Relaxed surfaces of NaInNb4 (P4/nmm)

Miller indices refer to the conventional cell with roughly a = 3.3 Å, c = 22.5 Å. A slab's termination, or an adsorbate's site, needn't be the most stable one. Unless it was free, the lattice is the bulk crystal's, which may come from another functional.

A (213) slab (14 In, 14 Na and 56 Nb atoms), relaxed in r2SCAN+rVV10 with the first 36 atoms held:
84
Lattice="7.4909 0 0 -1.4982 22.6333 0 0 0 26.5567" pbc="T T F"
Na 7.116 3.173 11.147
Nb 4.12 10.485 11.194
In 1.873 5.55 11.429
Nb 1.124 17.149 11.372
Nb 6.367 12.265 11.597
Nb 4.12 7.468 11.805
Nb 3.371 18.735 11.815
Nb 1.124 13.938 12.023
Nb 6.367 9.055 12.248
In 5.618 20.654 12.191
Nb 3.371 15.718 12.426
Na 1.873 0.397 12.473
Na 4.12 3.471 12.615
Nb 1.124 10.783 12.662
Nb 5.618 17.446 12.84
In 6.367 5.847 12.898
Nb 3.371 12.563 13.066
Nb 1.124 7.766 13.273
Nb 0.375 19.033 13.283
Nb 5.618 14.236 13.491
Nb 3.371 9.352 13.716
In 2.622 20.951 13.659
Na 6.367 0.694 13.942
Nb 0.375 16.016 13.895
Na 1.124 3.768 14.083
Nb 5.618 11.08 14.13
Nb 2.622 17.744 14.309
In 3.371 6.145 14.366
Nb 0.375 12.86 14.534
Nb 5.618 8.063 14.742
Nb 4.869 19.33 14.752
Nb 2.622 14.533 14.959
In -0.375 21.249 15.127
Nb 0.375 9.65 15.185
Na 3.371 0.992 15.41
Nb 4.869 16.313 15.363
Na 2.493 20.188 6.444
In -0.329 19.11 7.335
Nb 4.717 17.536 7.618
Nb 4.654 14.78 8.341
Nb -0.55 16.38 8.491
Nb 1.91 17.877 8.811
Nb 4.903 11.75 8.961
Na -0.915 21.948 9.022
Nb -0.496 13.304 9.126
In 4.079 19.882 9.17
Na 2.761 3.045 9.429
Nb 1.754 15.049 9.513
Nb 4.995 8.506 9.561
Nb -0.383 10.167 9.817
In 4.833 5.346 9.928
Nb 4.105 16.789 10.029
Nb 1.803 11.996 10.138
Nb -1.083 18.42 10.241
Nb -0.422 7.174 10.339
Nb 4.088 13.638 10.645
In 1.186 20.217 10.563
Nb 1.818 8.768 10.822
Na 3.373 22.62 10.764
Nb 6.37 15.391 11.003
Nb 2.619 11.408 15.554
Nb -0.32 18.03 15.735
Na 5.616 4.179 15.793
Nb 4.901 13.161 15.911
In 0.312 6.581 15.993
Nb 1.92 19.625 16.218
Nb 2.581 8.379 16.315
Nb -0.304 14.802 16.418
Nb 4.884 10.01 16.528
In 4.156 21.452 16.628
Nb 1.881 16.631 16.74
Nb -0.256 11.749 17.043
Nb 3.995 18.293 16.996
Na 0.235 1.12 17.127
In 4.91 6.917 17.387
Nb 1.994 13.494 17.43
Na 2.413 4.851 17.535
Nb 4.086 15.049 17.595
Nb -0.412 8.921 17.746
Nb 2.048 10.418 18.066
Nb 4.335 12.019 18.215
Nb 4.272 9.263 18.939
In 1.827 7.689 19.222
Na 6.496 6.61 20.113
